Relaxed surfaces of CaIrO3 (Pnma)

Miller indices refer to the conventional cell with roughly a = 5.6 Å, b = 7.6 Å, c = 5.3 Å. A slab's termination, or an adsorbate's site, needn't be the most stable one. Unless it was free, the lattice is the bulk crystal's, which may come from another functional.

A (100) slab (8 Ca, 8 Ir and 24 O atoms, net moment 7.7 μB), relaxed in r2SCAN:
40
Lattice="5.2961 0 0 0 7.657 0 0 0 25.6817" pbc="T T F"
O 1.659 3.947 7.455
O 1.659 7.538 7.455
Ca 2.8 1.914 8.208
O 5.014 5.743 8.339
Ir 0.267 3.87 8.643
Ir 0.267 7.616 8.643
Ca 2.789 5.743 8.672
O 0.688 1.914 8.965
O 3.641 0.323 9.655
O 3.641 3.506 9.655
O 0.826 4.106 10.515
O 0.826 7.379 10.515
O 3.057 5.743 11.023
Ca 5.07 1.914 11.07
Ir 2.564 3.831 11.4
Ir 2.564 7.654 11.4
O 2.011 1.914 11.685
Ca 5.222 5.743 11.822
O 4.197 0.365 12.521
O 4.197 3.463 12.521
O 1.549 4.194 13.161
O 1.549 7.292 13.161
Ca 2.574 1.914 13.859
O 4.659 5.743 13.997
Ir 5.212 0.003 14.282
Ir 5.212 3.826 14.282
Ca 2.422 5.743 14.611
O 0.409 1.914 14.659
O 3.474 0.278 15.167
O 3.474 3.551 15.167
O 0.993 4.151 16.027
O 0.993 7.334 16.027
O 3.336 5.743 16.717
Ir 2.915 0.041 17.039
Ca 0.141 1.914 17.01
Ir 2.915 3.788 17.039
O 2.366 1.914 17.343
Ca 0.152 5.743 17.474
O 4.308 0.119 18.227
O 4.308 3.71 18.227

A (100) slab with H added as an adsorbate (16 Ca, 1 H, 16 Ir and 48 O atoms, net moment 12.7 μB), relaxed in r2SCAN with the first 40 atoms held:
81
Lattice="5.2961 7.657 0 -5.2961 7.657 0 0 0 25.6817" pbc="T T F"
O 1.659 3.948 6.205
O -3.637 7.538 6.205
O 1.659 7.538 6.205
O 1.659 11.605 6.205
Ca -2.496 9.571 6.957
Ca 2.8 9.571 6.957
O -0.282 5.743 7.089
O -0.282 13.4 7.089
Ir 0.267 3.869 7.393
Ca -2.507 5.743 7.422
Ca 2.789 5.743 7.422
Ir -5.029 7.616 7.393
Ir 0.267 7.616 7.393
Ir 0.267 11.526 7.393
O 0.688 1.914 7.715
O 0.688 9.571 7.715
O -1.655 3.506 8.405
O -1.655 7.98 8.405
O 3.641 7.98 8.405
O -1.655 11.163 8.405
O 0.826 4.106 9.265
O -4.47 7.38 9.265
O 0.826 7.38 9.265
O 0.826 11.763 9.265
Ca -0.226 1.914 9.82
O -2.24 5.743 9.773
O 3.057 5.743 9.773
Ca -0.226 9.571 9.82
Ir 2.564 3.831 10.15
Ir -2.732 7.654 10.15
Ir 2.564 7.654 10.15
Ir 2.564 11.488 10.15
O -3.285 9.571 10.435
O 2.012 9.571 10.435
Ca -0.074 5.743 10.572
Ca -0.074 13.4 10.572
O -1.099 3.463 11.271
O -1.099 8.022 11.271
O 4.198 8.022 11.271
O -1.099 11.12 11.271
O 1.544 4.179 11.915
O -3.729 7.324 11.944
O 1.518 7.265 11.867
O 1.53 11.875 11.897
Ca -2.742 9.556 12.615
Ca 2.628 9.599 12.592
O -0.657 13.399 12.74
O -0.639 5.753 12.766
Ir -0.096 3.828 13.039
Ir -0.053 7.665 13.033
Ir 5.181 7.665 13.031
Ir -0.093 11.491 13.027
Ca -2.864 5.745 13.337
Ca 2.422 5.717 13.349
O 0.482 9.586 13.347
O 0.37 1.916 13.44
O -1.852 3.589 13.93
O 3.415 7.9 13.891
O -1.82 11.162 13.943
O -1.684 8.055 13.993
O 1.004 7.33 14.75
O 0.947 4.156 14.793
O -4.4 7.331 14.806
O 0.964 11.831 14.767
O 3.281 5.703 15.469
O -2.081 5.823 15.507
Ca 0.166 9.633 15.629
Ir -2.678 7.739 15.747
Ca -0.051 1.996 15.784
Ir -2.432 3.857 15.803
Ir 2.904 7.687 15.772
Ir -2.484 11.414 15.814
O 2.405 9.592 16.084
Ca 0.084 5.777 16.154
O -3.092 9.575 16.175
Ca 0.052 13.329 16.253
O -0.932 7.917 16.879
O -1.021 11.302 16.949
O -1.04 3.809 17.012
O 4.267 7.743 17.004
H -1.211 8.193 17.758
